Relaxed crystal structures

CsIrAs2Se6 (C2/m), relaxed in rev-vdW-DF2:
{"group": "C2/m", "cell": {"a": 9.489, "b": 10.234, "c": 6.677, "beta": 101.09}, "sites": [["Ir", "2a", 0, 0, 0], ["Cs", "2b", 0, 0.5, 0], ["As", "4i", 0.8739, 0, 0.4177], ["Se", "4i", 0.2202, 0, 0.2835], ["Se", "8j", 0.8645, 0.1692, 0.1679]]}

NaPtAsS2 (P21), relaxed in rev-vdW-DF2:
{"group": "P2_1", "cell": {"a": 5.84, "b": 5.756, "c": 6.564, "beta": 96.46}, "sites": [["Pt", "2a", 0.7599, 0, 0.0014], ["As", "2a", 0.6339, 0.3811, 0.0851], ["S", "2a", 0.1386, 0.1216, 0.0933], ["S", "2a", 0.7327, 0.4479, 0.4141], ["Na", "2a", 0.2457, 0.4472, 0.5038]]}

KPtAsS2 (P21), relaxed in rev-vdW-DF2:
{"group": "P2_1", "cell": {"a": 5.93, "b": 5.85, "c": 7.08, "beta": 96.85}, "sites": [["Pt", "2a", 0.7606, 0, 0.0036], ["As", "2a", 0.6313, 0.3798, 0.0712], ["S", "2a", 0.1371, 0.1248, 0.0856], ["S", "2a", 0.7231, 0.4542, 0.373], ["K", "2a", 0.2415, 0.4534, 0.4974]]}

LiPtAsS2 (P21), relaxed in rev-vdW-DF2:
{"group": "P2_1", "cell": {"a": 5.797, "b": 5.71, "c": 6.321, "beta": 96.23}, "sites": [["Pt", "2a", 0.7594, 0, 0], ["As", "2a", 0.6352, 0.3819, 0.0904], ["S", "2a", 0.1378, 0.1213, 0.0973], ["S", "2a", 0.7417, 0.4467, 0.4323], ["Li", "2a", 0.2147, 0.3975, 0.5082]]}

NaPtAsS2 (Pca21), relaxed in rev-vdW-DF2:
{"group": "Pca2_1", "cell": {"a": 5.746, "b": 12.308, "c": 5.86}, "sites": [["Pt", "4a", 0.993, 0.153, 0.986], ["As", "4a", 0.3828, 0.1994, 0.8633], ["S", "4a", 0.618, 0.1031, 0.1117], ["S", "4a", 0.4753, 0.373, 0.9259], ["Na", "4a", 0.9683, 0.3921, 0.9204]]}

NaPtAsSeS (P21), relaxed in rev-vdW-DF2:
{"group": "P2_1", "cell": {"a": 5.995, "b": 5.863, "c": 6.655, "beta": 96.14}, "sites": [["Pt", "2a", 0.7506, 0, 0], ["As", "2a", 0.6292, 0.3742, 0.0868], ["Se", "2a", 0.1375, 0.1169, 0.1096], ["S", "2a", 0.7316, 0.4468, 0.4097], ["Na", "2a", 0.2507, 0.45, 0.5098]]}

Na3LiPt4As4S8 (P1), relaxed in rev-vdW-DF2:
{"group": "P1", "cell": {"a": 8.177, "b": 8.182, "c": 6.496, "alpha": 85.97, "beta": 94.4, "gamma": 90.98}, "sites": [["Pt", "1a", 0.38, 0.62, 0.0015], ["Pt", "1a", 0.8798, 0.1202, 0.0005], ["Pt", "1a", 0.3697, 0.1295, 1.0017], ["Pt", "1a", 0.8707, 0.6301, 0.9962], ["As", "1a", 0.5065, 0.8742, 0.089], ["As", "1a", 0.0084, 0.3745, 0.085], ["As", "1a", 0.6226, 0.2548, 0.9112], ["As", "1a", 0.1255, 0.7602, 0.915], ["S", "1a", 0.1293, 0.9924, 0.1007], ["S", "1a", 0.6303, 0.4913, 0.0894], ["S", "1a", 0.7408, 0.879, 0.9084], ["S", "1a", 0.242, 0.3789, 0.9047], ["S", "1a", 0.586, 0.861, 0.4232], ["S", "1a", 0.0922, 0.3566, 0.4163], ["S", "1a", 0.5974, 0.3274, 0.5766], ["S", "1a", 0.1178, 0.8504, 0.5854], ["Li", "1a", 0.367, 0.0783, 0.5126], ["Na", "1a", 0.8452, 0.599, 0.5029], ["Na", "1a", 0.8562, 0.0956, 0.4977], ["Na", "1a", 0.3507, 0.5919, 0.497]]}

Na7LiPt8As8S16 (P1), relaxed in rev-vdW-DF2:
{"group": "P1", "cell": {"a": 16.38, "b": 8.192, "c": 6.529, "alpha": 85.47, "beta": 94.66, "gamma": 90.91}, "sites": [["Pt", "1a", 0.19, 0.62, 0.0015], ["Pt", "1a", 0.4399, 0.1201, -0.0021], ["Pt", "1a", 0.1846, 0.1296, 0.0006], ["Pt", "1a", 0.435, 0.6298, 0.9958], ["Pt", "1a", 0.6903, 0.6211, -0.0023], ["Pt", "1a", 0.9403, 0.121, 0.0001], ["Pt", "1a", 0.6856, 0.1308, 0.9949], ["Pt", "1a", 0.9357, 0.631, 0.9953], ["As", "1a", 0.2529, 0.8738, 0.0886], ["As", "1a", 0.0045, 0.3745, 0.0852], ["As", "1a", 0.3108, 0.2546, 0.9108], ["As", "1a", 0.0628, 0.7608, 0.9147], ["As", "1a", 0.7545, 0.8746, 0.0819], ["As", "1a", 0.5039, 0.3738, 0.0813], ["As", "1a", 0.8124, 0.2589, 0.9104], ["As", "1a", 0.5618, 0.7579, 0.9108], ["S", "1a", 0.0649, 0.992, 0.0987], ["S", "1a", 0.3151, 0.4904, 0.0872], ["S", "1a", 0.37, 0.8794, 0.9099], ["S", "1a", 0.1208, 0.3801, 0.9047], ["S", "1a", 0.5653, 0.9924, 0.0893], ["S", "1a", 0.8156, 0.4927, 0.0901], ["S", "1a", 0.8713, 0.8809, 0.9025], ["S", "1a", 0.6211, 0.3806, 0.9033], ["S", "1a", 0.2916, 0.8607, 0.422], ["S", "1a", 0.0478, 0.3545, 0.4147], ["S", "1a", 0.2978, 0.3273, 0.5769], ["S", "1a", 0.0591, 0.8517, 0.5859], ["S", "1a", 0.7965, 0.8582, 0.4126], ["S", "1a", 0.5446, 0.3574, 0.4129], ["S", "1a", 0.8043, 0.3422, 0.58], ["S", "1a", 0.5527, 0.8392, 0.5796], ["Li", "1a", 0.1809, 0.0826, 0.5072], ["Na", "1a", 0.4196, 0.5966, 0.5001], ["Na", "1a", 0.4252, 0.0943, 0.495], ["Na", "1a", 0.1746, 0.5929, 0.4978], ["Na", "1a", 0.6732, 0.1007, 0.4986], ["Na", "1a", 0.9261, 0.603, 0.4994], ["Na", "1a", 0.9274, 0.0979, 0.4969], ["Na", "1a", 0.6758, 0.5965, 0.4942]]}

NaPtAsS2 (P21), relaxed in r2SCAN+rVV10:
{"group": "P2_1", "cell": {"a": 5.806, "b": 5.722, "c": 6.513, "beta": 96.53}, "sites": [["Pt", "2a", 0.7587, 0, 0.0015], ["As", "2a", 0.6341, 0.3808, 0.0847], ["S", "2a", 0.1385, 0.121, 0.0903], ["S", "2a", 0.7323, 0.4443, 0.414], ["Na", "2a", 0.2444, 0.4422, 0.5001]]}

KNa3Pt4As4S8 (P1), relaxed in r2SCAN+rVV10:
{"group": "P1", "cell": {"a": 8.191, "b": 8.185, "c": 6.644, "alpha": 84.36, "beta": 94.72, "gamma": 90.78}, "sites": [["Pt", "1a", 0.38, 0.62, 0.002], ["Pt", "1a", 0.8807, 0.1202, 0.0042], ["Pt", "1a", 0.3728, 0.1287, 0.9994], ["Pt", "1a", 0.8703, 0.6293, 0.9986], ["As", "1a", 0.51, 0.8711, 0.081], ["As", "1a", 0.0059, 0.3727, 0.0848], ["As", "1a", 0.626, 0.2598, 0.9236], ["As", "1a", 0.1226, 0.7542, 0.9152], ["S", "1a", 0.131, 0.9888, 0.0816], ["S", "1a", 0.6305, 0.4911, 0.0938], ["S", "1a", 0.743, 0.8819, 0.9088], ["S", "1a", 0.2424, 0.3799, 0.9159], ["S", "1a", 0.5984, 0.8441, 0.4016], ["S", "1a", 0.079, 0.361, 0.4089], ["S", "1a", 0.6191, 0.3491, 0.6025], ["S", "1a", 0.0984, 0.8259, 0.5893], ["K", "1a", 0.349, 0.0983, 0.5046], ["Na", "1a", 0.8475, 0.5976, 0.4968], ["Na", "1a", 0.8478, 0.0915, 0.5002], ["Na", "1a", 0.3483, 0.5915, 0.5015]]}

KNa7Pt8As8S16 (P1), relaxed in r2SCAN+rVV10:
{"group": "P1", "cell": {"a": 11.632, "b": 11.471, "c": 6.577, "alpha": 89.62, "beta": 96.98, "gamma": 89.97}, "sites": [["Pt", "1a", 0.3794, 0, 0.0015], ["Pt", "1a", 0.879, 0, 0.0006], ["Pt", "1a", 0.3801, 0.5009, 0.0096], ["Pt", "1a", 0.8795, 0.5004, 0.0066], ["Pt", "1a", 0.1216, 0.2511, 1.0022], ["Pt", "1a", 0.6194, 0.2508, 0.9908], ["Pt", "1a", 0.1213, 0.7494, 1.0104], ["Pt", "1a", 0.6207, 0.75, 1.0006], ["As", "1a", 0.3191, 0.1909, 0.0828], ["As", "1a", 0.815, 0.1898, 0.0787], ["As", "1a", 0.3185, 0.6903, 0.0949], ["As", "1a", 0.8171, 0.6904, 0.0878], ["As", "1a", 0.1829, 0.4438, 0.9285], ["As", "1a", 0.683, 0.4415, 0.9145], ["As", "1a", 0.1836, 0.9379, 0.9205], ["As", "1a", 0.6825, 0.9399, 0.9151], ["S", "1a", 0.0695, 0.0605, 0.0857], ["S", "1a", 0.5693, 0.0613, 0.0837], ["S", "1a", 0.0692, 0.5603, 0.1046], ["S", "1a", 0.5707, 0.5602, 0.0907], ["S", "1a", 0.4292, 0.3132, 0.9068], ["S", "1a", 0.9313, 0.312, 0.9137], ["S", "1a", 0.43, 0.8101, 0.9157], ["S", "1a", 0.9312, 0.8102, 0.9159], ["S", "1a", 0.3769, 0.2224, 0.4062], ["S", "1a", 0.8556, 0.2207, 0.4069], ["S", "1a", 0.3701, 0.7222, 0.4198], ["S", "1a", 0.8662, 0.7216, 0.4143], ["S", "1a", 0.1339, 0.4854, 0.6053], ["S", "1a", 0.6342, 0.475, 0.5882], ["S", "1a", 0.1349, 0.9606, 0.5915], ["S", "1a", 0.6338, 0.9709, 0.5876], ["K", "1a", 0.1231, 0.2234, 0.508], ["Na", "1a", 0.6233, 0.2219, 0.5003], ["Na", "1a", 0.1247, 0.7222, 0.5027], ["Na", "1a", 0.6246, 0.7216, 0.502], ["Na", "1a", 0.3789, 0.4726, 0.5075], ["Na", "1a", 0.8755, 0.4717, 0.5022], ["Na", "1a", 0.3788, 0.9697, 0.5016], ["Na", "1a", 0.875, 0.9687, 0.4979]]}

KNa3Pt4As4S8 (P1), relaxed in rev-vdW-DF2:
{"group": "P1", "cell": {"a": 8.239, "b": 8.234, "c": 6.674, "alpha": 84.38, "beta": 94.79, "gamma": 90.78}, "sites": [["Pt", "1a", 0.38, 0.62, 0.002], ["Pt", "1a", 0.8807, 0.1202, 0.0043], ["Pt", "1a", 0.3715, 0.13, 0.9989], ["Pt", "1a", 0.8691, 0.6306, 0.9983], ["As", "1a", 0.5093, 0.872, 0.0816], ["As", "1a", 0.0052, 0.3736, 0.0855], ["As", "1a", 0.6255, 0.2604, 0.9225], ["As", "1a", 0.1222, 0.7548, 0.9143], ["S", "1a", 0.1309, 0.9898, 0.0842], ["S", "1a", 0.6304, 0.4923, 0.0957], ["S", "1a", 0.7427, 0.8829, 0.9067], ["S", "1a", 0.242, 0.381, 0.9132], ["S", "1a", 0.5992, 0.8469, 0.4032], ["S", "1a", 0.0806, 0.3632, 0.4104], ["S", "1a", 0.619, 0.3512, 0.6005], ["S", "1a", 0.0993, 0.8292, 0.5875], ["K", "1a", 0.3498, 0.101, 0.5039], ["Na", "1a", 0.8488, 0.6002, 0.4996], ["Na", "1a", 0.8494, 0.0955, 0.5012], ["Na", "1a", 0.3505, 0.5954, 0.4992]]}

NaPtAsS2 (Cmc21), relaxed in rev-vdW-DF2:
{"group": "Cmc2_1", "cell": {"a": 3.822, "b": 18.227, "c": 5.964}, "sites": [["Na", "4a", 0, 0.0446, 0.01], ["Pt", "4a", 0, 0.3136, -0.0029], ["As", "4a", 0, 0.2656, 0.3868], ["S", "4a", 0, 0.1034, 0.5863], ["S", "4a", 0, 0.3608, 0.6252]]}
